Relaxed crystal structures

MnIrTe4 (P-3m1), relaxed in r2SCAN:
{"group": "P-3m1", "cell": {"a": 3.983, "c": 11.393}, "sites": [["Mn", "1a", 0, 0, 0], ["Ir", "1b", 0, 0, 0.5], ["Te", "2d", "1/3", "2/3", 0.1295], ["Te", "2d", "1/3", "2/3", 0.6175]]}

MnIrTe4 (P-3m1), relaxed in PBEsol:
{"group": "P-3m1", "cell": {"a": 3.909, "c": 10.952}, "sites": [["Mn", "1a", 0, 0, 0], ["Ir", "1b", 0, 0, 0.5], ["Te", "2d", "1/3", "2/3", 0.1311], ["Te", "2d", "1/3", "2/3", 0.6247]]}

KMnAs4 (C2), relaxed in r2SCAN:
{"group": "C2", "cell": {"a": 10.804, "b": 5.167, "c": 7.473, "beta": 123.1}, "sites": [["Mn", "2a", 0, 0, 0], ["K", "2b", 0, 0.1965, 0.5], ["As", "4c", 0.1969, 0.3372, 0.1426], ["As", "4c", 0.9084, 0.6673, 0.1411]]}

MnRhTe4 (P2/m), relaxed in r2SCAN:
{"group": "P2/m", "cell": {"a": 5.543, "b": 4.076, "c": 6.771, "beta": 88.67}, "sites": [["Mn", "1a", 0, 0, 0], ["Rh", "1h", 0.5, 0.5, 0.5], ["Te", "2m", 0.2245, 0, 0.3768], ["Te", "2n", 0.7148, 0.5, 0.1425]]}

MnRuTe4 (P2/m), relaxed in r2SCAN:
{"group": "P2/m", "cell": {"a": 5.538, "b": 4.078, "c": 6.708, "beta": 88.79}, "sites": [["Mn", "1a", 0, 0, 0], ["Ru", "1h", 0.5, 0.5, 0.5], ["Te", "2m", 0.2239, 0, 0.3816], ["Te", "2n", 0.706, 0.5, 0.1412]]}

MnIrTe4 (P2/m), relaxed in r2SCAN:
{"group": "P2/m", "cell": {"a": 5.539, "b": 4.082, "c": 6.806, "beta": 88.15}, "sites": [["Mn", "1a", 0, 0, 0], ["Ir", "1h", 0.5, 0.5, 0.5], ["Te", "2m", 0.2301, 0, 0.3755], ["Te", "2n", 0.7194, 0.5, 0.1441]]}

MnRhTe4 (P21/m), relaxed in r2SCAN:
{"group": "P2_1/m", "cell": {"a": 13.786, "b": 4.009, "c": 5.565, "beta": 90.16}, "sites": [["Mn", "2e", 0.1341, 0.25, 0.0229], ["Rh", "2e", 0.6298, 0.25, 0.4686], ["Te", "2e", 0.9457, 0.25, 0.2458], ["Te", "2e", 0.3128, 0.25, 0.8053], ["Te", "2e", 0.8, 0.25, 0.6841], ["Te", "2e", 0.4476, 0.25, 0.2773]]}

MnRhTe4 (P2/c), relaxed in r2SCAN:
{"group": "P2/c", "cell": {"a": 5.548, "b": 7.804, "c": 7.089, "beta": 90.41}, "sites": [["Mn", "2f", 0.5, 0.6296, 0.25], ["Rh", "2e", 0, 0.131, 0.25], ["Te", "4g", 0.269, 0.0969, 0.9423], ["Te", "4g", 0.2222, 0.3867, 0.432]]}

MnRhTe4 (P21/c), relaxed in r2SCAN:
{"group": "P2_1/c", "cell": {"a": 6.67, "b": 6.632, "c": 6.658, "beta": 91.36}, "sites": [["Mn", "2a", 0, 0, 0], ["Rh", "2d", 0.5, 0, 0.5], ["Te", "4e", 0.3794, 0.3649, 0.3606], ["Te", "4e", 0.8655, 0.1225, 0.6178]]}
